Relaxed structures from a DFT study of C on Ga's site at the Ga core of the 90° Shockley partial in GaAs (F-43m)

They can include metastable forms and reference structures, such as a clean host or a free molecule. Learned potentials proposed many of the starting structures, and made any amorphous part.

The defect in the dipole's cell (As288CGa287, charge +1), relaxed in r2SCAN:
576
Lattice="19.6274 -19.6999 0.0151 21.968 19.6999 -0.0305 0 0 16.0337" pbc="T T T"
As 20.444 -16.824 0.012
Ga 22.738 -15.996 0.015
As 15.682 -13.529 0.01
As 22.626 -13.539 0.009
Ga 18.003 -12.705 0.011
As 10.982 -10.249 0.021
As 17.968 -10.243 0.007
Ga 20.289 -9.431 0.005
As 20.323 -6.972 0.004
As 27.201 -6.993 -0.001
Ga 22.641 -6.152 0.001
Ga 29.508 -6.218 0.019
Ga 8.601 -6.106 0.017
As 29.563 -3.759 0.012
As 22.764 -3.692 -0.002
As 8.51 -3.645 0.019
Ga 3.807 -2.866 0.016
Ga 18.193 -2.866 -0.001
As 18.537 -0.421 -0.003
Ga 1.103 0.414 0.025
As 35.448 2.826 0.003
As 7.721 2.883 0.032
As 21.138 2.871 -0.008
Ga 23.471 3.71 -0.011
Ga 37.761 3.713 -0.012
As 30.603 6.105 0.03
As 16.725 6.203 -0.003
As 23.585 6.164 -0.004
Ga 19.024 7.001 -0.002
Ga 25.917 6.977 0
Ga 32.94 6.96 -0.001
As 12.156 9.332 0.02
As 19.023 9.44 0.001
As 25.951 9.439 -0.002
Ga 14.429 10.186 0.027
Ga 21.323 10.267 -0.005
Ga 28.277 10.266 0.01
As 21.279 12.719 -0.01
As 28.251 12.732 -0.006
Ga 16.685 13.452 -0.009
Ga 23.583 13.543 -0.012
As 23.47 15.998 -0.021
Ga 18.845 16.794 -0.02
As 3.445 -0.416 0.083
Ga 7.915 0.4 0.076
Ga 30.586 3.618 0.084
Ga 16.59 3.789 0.079
As 14.402 12.624 0.07
Ga 31.871 -3.024 0.216
Ga 13.903 0.644 0.312
As 14.23 3.114 0.259
As 32.428 -0.634 0.724
Ga 11.679 0.647 1.316
As 34.721 -0.622 1.742
Ga 12.177 -6.049 1.944
As 12.241 -3.563 1.855
As 28.79 -0.483 1.947
Ga 24.329 0.426 1.931
As 11.315 3.082 1.897
Ga 8.696 7.014 1.945
As 16.988 -16.816 2.012
Ga 19.295 -15.983 2.016
As 19.172 -13.53 2.013
As 26.045 -13.506 1.989
Ga 14.474 -12.741 2.016
Ga 21.477 -12.713 2.01
As 14.467 -10.257 2.009
As 21.439 -10.258 2.007
As 28.305 -10.259 1.988
Ga 30.62 -9.533 2
Ga 9.818 -9.387 2.029
Ga 16.801 -9.426 2.014
Ga 23.74 -9.433 2.006
As 30.611 -7.104 2.007
As 16.838 -6.955 2.017
As 23.768 -6.981 2.004
As 9.828 -6.893 2.016
Ga 19.177 -6.15 2.011
Ga 26.073 -6.176 2
As 5.02 -3.671 2.027
As 19.307 -3.689 2.015
As 26.166 -3.72 1.997
Ga 35.104 -3.042 2.007
Ga 21.645 -2.858 2
Ga 28.471 -2.943 2.012
Ga 14.684 -2.817 1.98
As 21.974 -0.41 1.983
Ga 17.519 0.409 2.034
Ga 39.268 0.43 1.972
As 4.26 2.871 2.003
As 17.737 2.867 2.006
As 24.632 2.873 1.986
Ga 34.157 3.574 2.008
Ga 20.039 3.705 2.003
Ga 27.008 3.668 1.997
Ga 6.513 3.756 1.966
C 13.244 3.826 1.953
As 13.27 5.89 1.985
As 27.09 6.138 2
As 34.103 6.076 1.995
As 20.138 6.157 2.001
Ga 15.553 6.89 2.005
Ga 29.438 6.945 2.04
Ga 22.446 6.991 2.002
As 15.542 9.345 2.023
As 22.475 9.447 2
As 29.464 9.433 2.014
Ga 17.844 10.196 2.006
Ga 24.79 10.272 2.001
As 17.815 12.653 2.006
As 24.761 12.732 1.995
Ga 20.103 13.506 1.995
Ga 27.079 13.569 2.001
As 19.996 15.963 1.983
Ga 22.277 16.808 1.981
As 21.952 19.268 1.987
Ga 32.89 -6.313 2.114
Ga 7.339 -2.796 2.063
As 15.232 -0.406 2.055
Ga 4.645 0.42 2.07
As 31.708 2.769 2.137
As 32.853 -3.882 2.239
As 7.027 -0.345 2.211
Ga 31.033 0.393 2.453
As 11.712 -0.346 3.618
As 14.15 3.008 3.678
Ga 11.171 -2.752 3.904
As 38.073 -0.433 3.915
Ga 27.647 0.4 3.902
Ga 35.691 0.413 3.88
Ga 16.531 3.724 3.927
Ga 9.96 3.832 3.916
As 9.836 6.244 3.947
As 20.451 -16.823 4.018
Ga 22.745 -15.995 4.022
As 15.678 -13.54 4.015
As 22.621 -13.544 4.014
Ga 18.001 -12.713 4.015
Ga 24.91 -12.721 4.008
As 10.982 -10.259 4.027
As 17.97 -10.252 4.014
As 24.864 -10.276 4.008
Ga 27.157 -9.48 3.997
Ga 13.305 -9.384 4.006
Ga 20.29 -9.438 4.012
As 20.327 -6.98 4.01
As 27.158 -7.048 4.004
As 13.323 -6.893 3.983
Ga 29.471 -6.35 4.009
Ga 22.64 -6.154 4.007
Ga 15.679 -6.103 4.022
Ga 8.671 -6.004 4.028
As 29.462 -3.933 4
As 36.233 -3.779 4.03
As 22.76 -3.698 4.003
As 15.779 -3.634 4.03
As 8.69 -3.495 4.03
Ga 3.781 -2.879 4.019
Ga 25.074 -2.877 3.998
Ga 18.164 -2.848 4.016
As 3.439 -0.424 4.021
As 25.346 -0.424 3.973
Ga 1.122 0.419 3.995
Ga 13.997 0.447 3.956
Ga 20.878 0.42 4.022
As 28.147 2.825 4.025
As 21.152 2.871 4.005
As 35.419 2.857 3.997
As 7.666 2.995 3.95
Ga 23.487 3.704 3.998
Ga 37.758 3.701 3.978
As 16.694 6.155 4.015
As 23.599 6.165 4.001
Ga 12.151 6.91 3.978
Ga 32.942 6.947 4.009
Ga 18.999 6.972 4.003
Ga 25.93 6.987 4.002
As 12.154 9.358 3.971
As 19.01 9.416 4.006
As 25.971 9.457 4.001
Ga 14.438 10.174 4.033
Ga 21.31 10.253 4.002
Ga 28.302 10.301 4.01
As 21.269 12.706 3.999
As 28.305 12.785 4
Ga 16.685 13.469 4.016
Ga 23.572 13.532 3.996
As 23.452 15.985 3.987
Ga 18.847 16.813 3.98
As 18.529 -0.405 4.078
Ga 30.57 3.61 4.132
As 30.598 6.098 4.073
As 14.42 12.603 4.074
Ga 31.668 -3.052 4.243
Ga 8.062 0.594 4.296
As 31.154 -0.646 4.771
Ga 10.29 0.591 5.345
As 28.85 -0.632 5.762
As 34.776 -0.485 5.927
Ga 39.249 0.419 5.929
As 10.945 2.91 5.917
Ga 13.207 3.742 5.89
As 16.966 -16.823 6.016
Ga 19.28 -15.994 6.02
As 19.163 -13.537 6.023
As 26.049 -13.514 6.02
Ga 14.511 -12.698 6.02
Ga 21.471 -12.721 6.02
As 21.431 -10.265 6.019
As 28.311 -10.261 5.998
As 14.485 -10.229 6.007
Ga 30.627 -9.535 6.002
Ga 9.819 -9.391 6.03
Ga 16.816 -9.416 6.017
Ga 23.732 -9.444 6.011
As 30.614 -7.095 6.023
As 16.853 -6.953 6.012
As 23.754 -6.994 6.014
As 9.828 -6.898 6.029
Ga 26.059 -6.205 6.01
Ga 19.188 -6.148 6.014
Ga 12.172 -6.042 6.003
As 26.126 -3.759 6.011
As 4.996 -3.7 6.015
As 19.315 -3.692 6.01
As 12.219 -3.547 5.997
Ga 28.427 -3.038 5.985
Ga 35.077 -2.951 6.016
Ga 21.653 -2.863 6.01
Ga 7.301 -2.812 6.016
Ga 14.619 -2.731 6.026
As 21.987 -0.417 6.019
Ga 24.305 0.437 5.998
As 4.275 2.88 6
As 17.621 2.879 5.965
As 24.615 2.882 6.011
Ga 6.555 3.747 5.992
Ga 19.967 3.692 5.978
Ga 26.974 3.695 6.004
Ga 34.237 3.691 6.039
As 20.12 6.147 6.007
As 13.265 6.171 5.999
As 27.079 6.157 6.014
As 34.156 6.155 6.012
Ga 8.702 7.008 5.974
Ga 15.563 6.965 6.021
Ga 22.435 6.976 6.003
Ga 29.423 6.973 6.049
As 15.577 9.402 6.038
As 22.467 9.433 6.004
As 29.458 9.45 6.023
Ga 17.872 10.222 6.013
Ga 24.783 10.256 6.004
As 17.839 12.666 6.009
As 24.749 12.715 5.999
Ga 20.117 13.529 6.002
Ga 27.065 13.545 5.997
As 20.004 15.986 5.989
Ga 22.286 16.826 5.99
As 21.974 19.285 5.968
Ga 32.899 -6.305 6.088
As 6.742 -0.402 6.103
As 14.893 -0.253 6.138
Ga 4.465 0.414 6.057
Ga 17.305 0.434 6.051
As 32.867 -3.87 6.17
As 31.908 2.822 6.153
Ga 32.55 0.439 6.459
As 10.193 -0.391 7.647
Ga 10.809 -2.778 7.914
As 25.503 -0.422 7.941
Ga 27.898 0.41 7.9
Ga 35.93 0.389 7.882
Ga 9.878 3.775 7.936
As 20.452 -16.822 8.022
Ga 22.749 -15.996 8.018
As 15.683 -13.527 8.028
As 22.628 -13.539 8.023
Ga 18.004 -12.703 8.03
Ga 24.909 -12.685 8.014
As 10.981 -10.248 8.039
As 17.969 -10.24 8.028
As 24.884 -10.241 8.013
Ga 13.314 -9.406 8.013
Ga 20.29 -9.429 8.025
Ga 27.185 -9.438 8.004
As 20.323 -6.969 8.025
As 27.203 -6.994 8.013
As 13.351 -6.929 7.988
Ga 22.642 -6.151 8.021
Ga 29.513 -6.227 8.024
Ga 8.593 -6.116 8.034
Ga 15.694 -6.108 8.007
As 29.567 -3.765 8.023
As 36.228 -3.796 8.004
As 8.499 -3.659 8.034
As 22.762 -3.69 8.02
As 15.812 -3.64 7.993
Ga 3.809 -2.864 8.032
Ga 18.18 -2.852 8.01
Ga 25.083 -2.864 8.011
As 18.514 -0.407 8.003
As 38.226 -0.436 7.968
Ga 1.105 0.418 8.04
Ga 20.839 0.427 7.993
As 35.451 2.827 8.021
As 7.642 2.876 8
As 21.103 2.877 7.996
As 28.179 2.851 7.987
As 14.346 3.014 7.955
Ga 23.446 3.708 8.002
Ga 37.765 3.714 8.007
Ga 16.627 3.755 8.007
As 30.603 6.104 8.048
As 9.842 6.205 7.963
As 16.714 6.187 8.022
As 23.578 6.162 8.013
Ga 12.135 6.981 8
Ga 19.007 6.996 8.014
Ga 25.911 6.974 8.018
Ga 32.94 6.961 8.017
As 12.139 9.406 8.002
As 19.026 9.44 8.019
As 25.946 9.435 8.014
Ga 14.433 10.204 8.042
Ga 21.323 10.267 8.01
Ga 28.272 10.26 8.027
As 21.281 12.721 8.007
As 28.245 12.725 8.011
Ga 16.689 13.464 8.007
Ga 23.584 13.545 8.005
As 23.472 16 7.995
Ga 18.849 16.8 7.997
As 3.446 -0.413 8.098
Ga 7.905 0.395 8.082
Ga 30.584 3.618 8.104
As 14.406 12.641 8.084
Ga 31.873 -3.025 8.23
Ga 13.875 0.638 8.268
As 32.428 -0.633 8.739
Ga 11.641 0.607 9.322
As 34.722 -0.618 9.758
As 12.236 -3.561 9.87
Ga 24.315 0.428 9.947
As 10.976 2.929 9.915
As 16.998 -16.812 10.029
Ga 19.309 -15.982 10.034
As 19.176 -13.529 10.03
As 26.048 -13.508 10.005
Ga 14.475 -12.736 10.033
Ga 21.482 -12.715 10.027
As 14.466 -10.251 10.026
As 21.444 -10.259 10.024
As 28.308 -10.26 10.004
Ga 30.616 -9.513 10.017
Ga 9.816 -9.387 10.047
Ga 16.797 -9.412 10.03
Ga 23.747 -9.437 10.023
As 30.609 -7.089 10.025
As 23.773 -6.984 10.021
As 9.827 -6.894 10.034
As 16.83 -6.935 10.032
Ga 26.077 -6.178 10.017
Ga 19.172 -6.138 10.027
Ga 12.175 -6.044 9.961
As 5.023 -3.668 10.044
As 19.294 -3.675 10.031
As 26.168 -3.722 10.014
Ga 28.477 -2.954 10.029
Ga 35.105 -3.037 10.024
Ga 21.635 -2.851 10.017
Ga 14.674 -2.789 9.994
As 28.793 -0.491 9.964
As 21.957 -0.401 9.998
Ga 17.492 0.419 10.044
Ga 39.274 0.434 9.99
As 4.248 2.871 10.018
As 17.697 2.874 10.018
As 24.607 2.875 10.004
Ga 34.159 3.576 10.026
Ga 20.003 3.702 10.018
Ga 26.992 3.667 10.014
Ga 6.499 3.753 9.979
Ga 13.21 3.824 9.981
As 27.085 6.136 10.017
As 34.104 6.078 10.012
As 13.279 6.238 10.014
As 20.127 6.155 10.018
Ga 8.702 7.012 9.961
Ga 15.58 6.991 10.024
Ga 22.435 6.989 10.018
As 15.586 9.422 10.041
As 22.473 9.446 10.017
As 29.462 9.431 10.031
Ga 17.875 10.244 10.023
Ga 24.788 10.272 10.018
As 17.834 12.69 10.023
As 24.761 12.733 10.012
Ga 20.118 13.526 10.013
Ga 27.079 13.57 10.018
As 20.005 15.979 10.001
Ga 22.285 16.819 9.998
As 21.96 19.276 10.006
Ga 32.892 -6.307 10.131
Ga 7.343 -2.793 10.082
As 15.199 -0.375 10.066
Ga 4.648 0.423 10.087
Ga 29.435 6.943 10.057
As 7.031 -0.339 10.227
As 31.709 2.768 10.155
As 32.855 -3.877 10.256
Ga 31.034 0.391 10.469
As 11.755 -0.357 11.653
Ga 11.185 -2.747 11.931
As 38.075 -0.429 11.931
Ga 27.645 0.396 11.915
Ga 35.692 0.414 11.897
Ga 9.864 3.807 11.935
As 20.462 -16.82 12.043
As 15.68 -13.538 12.031
As 22.624 -13.545 12.034
Ga 18.002 -12.711 12.03
Ga 24.913 -12.726 12.026
As 10.982 -10.257 12.044
As 24.87 -10.28 12.027
As 17.97 -10.248 12.026
Ga 27.163 -9.48 12.014
Ga 13.304 -9.378 12.023
Ga 20.291 -9.436 12.025
As 20.326 -6.977 12.023
As 27.161 -7.049 12.023
As 13.321 -6.885 12.003
Ga 29.475 -6.358 12.039
Ga 22.64 -6.153 12.02
Ga 15.673 -6.083 12.042
Ga 8.671 -6 12.045
As 29.465 -3.939 12.023
As 36.236 -3.769 12.048
As 22.757 -3.696 12.015
Ga 3.785 -2.875 12.038
Ga 25.073 -2.877 12.012
Ga 18.152 -2.835 12.038
As 3.448 -0.419 12.043
As 25.342 -0.424 11.985
Ga 1.13 0.423 12.017
Ga 20.862 0.427 12.041
As 28.143 2.822 12.036
As 14.274 2.885 12.019
As 21.112 2.879 12.036
As 35.422 2.858 12.013
As 7.587 2.997 12.011
Ga 16.567 3.69 12.021
Ga 23.458 3.704 12.02
Ga 37.763 3.702 11.994
As 16.685 6.141 12.024
As 9.848 6.234 11.955
As 23.592 6.164 12.016
Ga 32.942 6.947 12.025
Ga 12.135 7.016 12.006
Ga 18.984 6.967 12.02
Ga 25.925 6.986 12.018
As 12.135 9.437 12.025
As 19.014 9.416 12.022
As 25.969 9.457 12.018
Ga 21.312 10.253 12.021
Ga 28.301 10.301 12.027
As 21.273 12.708 12.017
As 28.305 12.787 12.017
Ga 16.689 13.481 12.035
Ga 23.574 13.534 12.013
As 23.456 15.988 12.005
Ga 18.851 16.819 11.997
Ga 22.76 -15.995 12.052
As 15.763 -3.606 12.057
As 8.697 -3.491 12.05
As 18.511 -0.39 12.095
Ga 14.047 0.416 12.061
Ga 30.567 3.61 12.147
As 30.597 6.097 12.089
Ga 14.442 10.194 12.052
As 14.424 12.62 12.095
Ga 31.669 -3.053 12.262
Ga 8.068 0.607 12.313
As 31.153 -0.647 12.788
Ga 10.306 0.596 13.35
As 28.849 -0.632 13.777
As 34.775 -0.486 13.944
Ga 39.249 0.419 13.947
As 10.945 2.922 13.918
As 16.967 -16.823 14.034
Ga 19.281 -15.994 14.039
As 19.163 -13.537 14.038
As 26.049 -13.509 14.047
Ga 14.51 -12.698 14.036
Ga 21.471 -12.721 14.038
As 21.431 -10.265 14.034
As 28.311 -10.262 14.021
As 14.485 -10.229 14.022
Ga 9.819 -9.389 14.047
Ga 16.816 -9.416 14.03
Ga 23.732 -9.443 14.025
As 16.852 -6.953 14.023
As 23.754 -6.994 14.028
As 9.829 -6.896 14.046
Ga 26.059 -6.206 14.027
Ga 19.187 -6.147 14.027
Ga 12.172 -6.04 14.028
As 26.126 -3.76 14.026
As 5 -3.697 14.034
As 19.315 -3.691 14.022
As 12.219 -3.545 14.031
Ga 28.426 -3.038 14.003
Ga 35.077 -2.951 14.035
Ga 21.652 -2.863 14.023
Ga 7.305 -2.808 14.035
As 21.985 -0.416 14.03
Ga 24.305 0.437 14.012
As 24.614 2.882 14.021
Ga 19.962 3.693 14.047
Ga 26.974 3.696 14.015
As 20.12 6.148 14.024
As 13.267 6.168 13.993
As 27.079 6.157 14.029
As 34.156 6.154 14.028
Ga 8.702 7.006 13.968
Ga 15.564 6.966 14.025
Ga 22.436 6.976 14.021
As 22.468 9.434 14.024
As 29.458 9.451 14.039
Ga 17.872 10.222 14.025
Ga 24.785 10.258 14.022
As 17.84 12.666 14.026
As 24.751 12.717 14.017
Ga 20.117 13.529 14.018
Ga 27.068 13.548 14.015
As 20.004 15.987 14.006
Ga 22.286 16.826 14.007
As 21.974 19.286 13.984
Ga 30.626 -9.534 14.068
As 30.613 -7.094 14.069
Ga 32.899 -6.304 14.112
Ga 14.622 -2.746 14.094
As 6.757 -0.395 14.127
Ga 4.475 0.415 14.082
Ga 17.32 0.434 14.096
As 4.28 2.881 14.05
As 17.613 2.882 14.075
Ga 13.21 3.736 14.059
Ga 34.237 3.69 14.054
Ga 6.558 3.753 14.067
Ga 29.422 6.973 14.065
As 15.578 9.402 14.053
As 32.867 -3.87 14.191
As 14.921 -0.272 14.23
As 31.908 2.821 14.167
Ga 32.548 0.438 14.476
As 10.216 -0.344 15.684
Ga 10.819 -2.749 15.946
Ga 27.899 0.413 15.913
Ga 35.928 0.388 15.899
Ga 24.906 -12.678 16.034
As 24.877 -10.236 16.033
Ga 13.315 -9.411 16.031
Ga 27.18 -9.439 16.022
As 13.354 -6.936 16.007
Ga 15.701 -6.133 16.031
As 36.224 -3.805 16.022
As 15.83 -3.672 16.026
Ga 25.084 -2.865 16.025
As 25.505 -0.423 15.953
As 38.223 -0.44 15.983
Ga 20.859 0.421 16.016
As 28.183 2.853 15.998
Ga 9.972 3.797 15.962
As 9.83 6.214 15.974
Ga 12.147 6.882 16.017
